Relaxed structures: P-3m1 BaMg2P2(0001) on Pmn21 Ag3AsS4(010)

6 cells of BaMg2P2(0001) on 2 of Ag3AsS4(010), with [1-100] along [100]; the film is strained by +2.5% and +0.5% in the plane and −0.7% along its normal. The learned potential PET-MAD placed the film on the substrate, for up to three pairs of terminations. DFT then relaxed up to 6 Å on each side of the interface, with the rest of the substrate held and the rest of the film rigid, and the same atoms of each slab alone.

The interface (48 Ag, 16 As, 18 Ba, 36 Mg, 36 P and 64 S atoms), relaxed in r2SCAN+rVV10:
218
Lattice="0 7.7247 0 -13.1156 0 0 0 0 61.44" pbc="T T F"
S -7.006 2.111 6.613
S -0.448 2.111 6.613
S -7.008 5.625 6.624
S -0.451 5.625 6.624
Ag -9.213 1.764 7.576
Ag -2.655 1.764 7.576
Ag -9.219 5.954 7.583
Ag -2.661 5.954 7.583
As -12.898 3.866 7.741
S -10.706 3.859 7.68
As -6.34 3.866 7.741
S -4.148 3.859 7.68
Ag -6.728 0.009 8.033
Ag -0.17 0.009 8.033
S -10.635 0.001 8.552
S -4.078 0.001 8.552
S -7.22 3.863 9.78
S -0.662 3.863 9.78
Ag -9.827 3.86 10.087
Ag -3.269 3.86 10.087
As -9.646 0 10.515
As -3.088 0 10.515
S -7.457 7.723 10.482
S -0.9 7.723 10.482
Ag -12.779 2.116 11.279
Ag -6.221 2.116 11.279
Ag -12.779 5.609 11.279
Ag -6.221 5.609 11.279
S -10.326 1.781 11.585
S -3.768 1.781 11.585
S -10.326 5.944 11.585
S -3.768 5.944 11.585
S -7.047 2.081 13.712
S -0.49 2.081 13.712
S -7.047 5.644 13.712
S -0.49 5.644 13.712
Ag -9.5 1.747 14.018
Ag -2.942 1.747 14.018
Ag -9.5 5.978 14.018
Ag -2.942 5.978 14.018
As -12.928 3.862 14.814
S -10.744 3.862 14.82
As -6.37 3.862 14.814
S -4.186 3.862 14.82
Ag -6.582 0 15.074
Ag -0.025 0 15.074
S -10.563 0 15.457
S -4.005 0 15.457
S -7.284 3.862 16.806
S -0.726 3.862 16.806
Ag -9.861 3.862 17.189
Ag -3.303 3.862 17.189
As -9.649 0 17.449
S -7.465 0 17.443
As -3.091 0 17.449
S -0.907 0 17.443
Ag -12.779 2.116 18.245
Ag -6.221 2.116 18.245
Ag -12.779 5.609 18.245
Ag -6.221 5.609 18.245
S -10.326 1.781 18.551
S -3.768 1.781 18.551
S -10.326 5.944 18.551
S -3.768 5.944 18.551
S -7.047 2.081 20.678
S -0.49 2.081 20.678
S -7.047 5.644 20.678
S -0.49 5.644 20.678
Ag -9.5 1.747 20.984
Ag -2.942 1.747 20.984
Ag -9.5 5.978 20.984
Ag -2.942 5.978 20.984
As -12.928 3.862 21.781
S -10.744 3.862 21.786
As -6.37 3.862 21.781
S -4.186 3.862 21.786
Ag -6.582 0 22.041
Ag -0.025 0 22.041
S -10.563 0 22.423
S -4.005 0 22.423
S -7.284 3.862 23.773
S -0.726 3.862 23.773
Ag -9.861 3.862 24.155
Ag -3.303 3.862 24.155
As -9.649 0 24.415
S -7.465 0 24.41
As -3.091 0 24.415
S -0.907 0 24.41
Ag -12.779 2.116 25.212
Ag -6.221 2.116 25.212
Ag -12.779 5.609 25.212
Ag -6.221 5.609 25.212
S -10.326 1.781 25.518
S -3.768 1.781 25.518
S -10.326 5.944 25.518
S -3.768 5.944 25.518
S -7.047 2.081 27.645
S -0.49 2.081 27.645
S -7.047 5.644 27.645
S -0.49 5.644 27.645
Ag -2.978 1.803 27.938
Ag -9.502 2.4 27.898
Ag -2.957 5.522 27.872
Ag -9.493 5.934 27.892
As -13.005 3.862 28.737
As -6.427 3.862 28.768
S -10.485 0.269 28.902
S -4.255 3.741 29.036
Ag -6.215 7.712 28.997
S -10.847 4.128 29.121
S -3.696 7.508 29.238
Ag -12.99 7.7 29.166
S -1.086 4.015 30.589
S -7.401 4.045 30.795
As -9.807 7.266 30.876
Ag -9.668 2.956 31
S -7.593 0.122 31.112
Ag -3.532 2.946 31.354
As -3.123 7.56 31.382
S -0.83 7.655 31.55
Ag -6.388 2.139 32.035
Ag -12.645 5.398 31.99
S -3.813 5.496 32.212
S -10.678 1.158 32.33
Ag -0.515 2.561 32.488
Ag -6.662 5.891 32.474
S -10.671 5.587 33.425
S -4.403 1.81 33.451
Mg -10.931 3.216 34.032
Mg -4.424 7.077 34.116
Mg -0.317 0.129 34.222
Mg -8.992 0.272 34.163
Mg -2.388 4.353 34.256
Mg -6.823 3.984 34.513
P -0.245 2.707 34.917
P -6.83 6.513 34.93
P -4.516 3.045 35.222
P -11.168 6.753 35.19
P -8.803 2.601 35.269
P -2.278 6.615 35.39
Ba -6.685 1.297 37.141
Ba -8.956 5.234 37.144
Ba -11.092 1.363 37.2
Ba -2.338 1.419 37.164
Ba -0.148 5.201 37.167
Ba -4.524 5.281 37.282
P -8.898 0.077 39.266
P -4.526 0.077 39.266
P -0.154 0.077 39.266
P -11.084 3.939 39.266
P -6.712 3.939 39.266
P -2.34 3.939 39.266
Mg -8.898 2.644 40.019
Mg -4.526 2.644 40.019
Mg -0.154 2.644 40.019
Mg -11.084 6.507 40.019
Mg -6.712 6.507 40.019
Mg -2.34 6.507 40.019
Mg -8.898 0.084 41.872
Mg -4.526 0.084 41.872
Mg -0.154 0.084 41.872
Mg -11.084 3.946 41.872
Mg -6.712 3.946 41.872
Mg -2.34 3.946 41.872
P -8.898 2.651 42.625
P -4.526 2.651 42.625
P -0.154 2.651 42.625
P -11.084 6.513 42.625
P -6.712 6.513 42.625
P -2.34 6.513 42.625
Ba -11.084 1.364 44.708
Ba -6.712 1.364 44.708
Ba -2.34 1.364 44.708
Ba -8.898 5.227 44.708
Ba -4.526 5.227 44.708
Ba -0.154 5.227 44.708
P -8.898 0.077 46.789
P -4.526 0.077 46.789
P -0.154 0.077 46.789
P -11.084 3.939 46.789
P -6.712 3.939 46.789
P -2.34 3.939 46.789
Mg -8.898 2.644 47.542
Mg -4.526 2.644 47.542
Mg -0.154 2.644 47.542
Mg -11.084 6.507 47.542
Mg -6.712 6.507 47.542
Mg -2.34 6.507 47.542
Mg -8.898 0.084 49.395
Mg -4.526 0.084 49.395
Mg -0.154 0.084 49.395
Mg -11.084 3.946 49.395
Mg -6.712 3.946 49.395
Mg -2.34 3.946 49.395
P -8.898 2.651 50.148
P -4.526 2.651 50.148
P -0.154 2.651 50.148
P -11.084 6.513 50.148
P -6.712 6.513 50.148
P -2.34 6.513 50.148
Ba -11.085 1.361 52.209
Ba -6.713 1.361 52.209
Ba -2.341 1.361 52.209
Ba -8.899 5.223 52.209
Ba -4.527 5.223 52.209
Ba -0.156 5.223 52.209
P -8.903 0.075 54.363
P -4.531 0.075 54.363
P -0.159 0.075 54.363
P -11.088 3.938 54.363
P -6.717 3.938 54.363
P -2.345 3.938 54.363
Mg -8.905 2.645 54.896
Mg -4.533 2.645 54.896
Mg -0.161 2.645 54.896
Mg -11.091 6.507 54.896
Mg -6.719 6.507 54.896
Mg -2.347 6.507 54.896

The strained slab of P-3m1 BaMg2P2(0001) alone (18 Ba, 36 Mg and 36 P atoms), relaxed in r2SCAN+rVV10:
90
Lattice="0 7.7247 0 -13.1156 0 0 0 0 33.6" pbc="T T F"
Mg -8.899 0.095 6.613
Mg -4.527 0.095 6.613
Mg -0.155 0.095 6.613
Mg -11.085 3.957 6.613
Mg -6.713 3.957 6.613
Mg -2.341 3.957 6.613
P -8.898 2.661 7.142
P -4.526 2.661 7.142
P -0.154 2.661 7.142
P -11.084 6.524 7.142
P -6.712 6.524 7.142
P -2.34 6.524 7.142
Ba -11.084 1.376 9.296
Ba -6.712 1.376 9.296
Ba -2.34 1.376 9.296
Ba -8.898 5.238 9.296
Ba -4.526 5.238 9.296
Ba -0.154 5.238 9.296
P -8.895 0.085 11.357
P -4.524 0.085 11.357
P -0.152 0.085 11.357
P -11.081 3.948 11.357
P -6.71 3.948 11.357
P -2.338 3.948 11.357
Mg -8.895 2.653 12.11
Mg -4.524 2.653 12.11
Mg -0.152 2.653 12.11
Mg -11.081 6.515 12.11
Mg -6.709 6.515 12.11
Mg -2.337 6.515 12.11
Mg -8.895 0.093 13.963
Mg -4.524 0.093 13.963
Mg -0.152 0.093 13.963
Mg -11.081 3.955 13.963
Mg -6.71 3.955 13.963
Mg -2.338 3.955 13.963
P -8.896 2.66 14.716
P -4.524 2.66 14.716
P -0.152 2.66 14.716
P -11.082 6.522 14.716
P -6.71 6.522 14.716
P -2.338 6.522 14.716
Ba -11.082 1.373 16.799
Ba -6.71 1.373 16.799
Ba -2.338 1.373 16.799
Ba -8.896 5.235 16.799
Ba -4.524 5.235 16.799
Ba -0.152 5.235 16.799
P -8.895 0.085 18.88
P -4.524 0.085 18.88
P -0.152 0.085 18.88
P -11.081 3.948 18.88
P -6.71 3.948 18.88
P -2.338 3.948 18.88
Mg -8.895 2.653 19.633
Mg -4.524 2.653 19.633
Mg -0.152 2.653 19.633
Mg -11.081 6.515 19.633
Mg -6.709 6.515 19.633
Mg -2.337 6.515 19.633
Mg -8.895 0.093 21.486
Mg -4.524 0.093 21.486
Mg -0.152 0.093 21.486
Mg -11.081 3.955 21.486
Mg -6.71 3.955 21.486
Mg -2.338 3.955 21.486
P -8.896 2.66 22.239
P -4.524 2.66 22.239
P -0.152 2.66 22.239
P -11.082 6.522 22.239
P -6.71 6.522 22.239
P -2.338 6.522 22.239
Ba -11.083 1.369 24.3
Ba -6.711 1.369 24.3
Ba -2.339 1.369 24.3
Ba -8.897 5.231 24.3
Ba -4.525 5.231 24.3
Ba -0.153 5.231 24.3
P -8.9 0.084 26.454
P -4.528 0.084 26.454
P -0.157 0.084 26.454
P -11.086 3.946 26.454
P -6.714 3.946 26.454
P -2.342 3.946 26.454
Mg -8.902 2.654 26.987
Mg -4.53 2.654 26.987
Mg -0.159 2.654 26.987
Mg -11.088 6.516 26.987
Mg -6.716 6.516 26.987
Mg -2.344 6.516 26.987
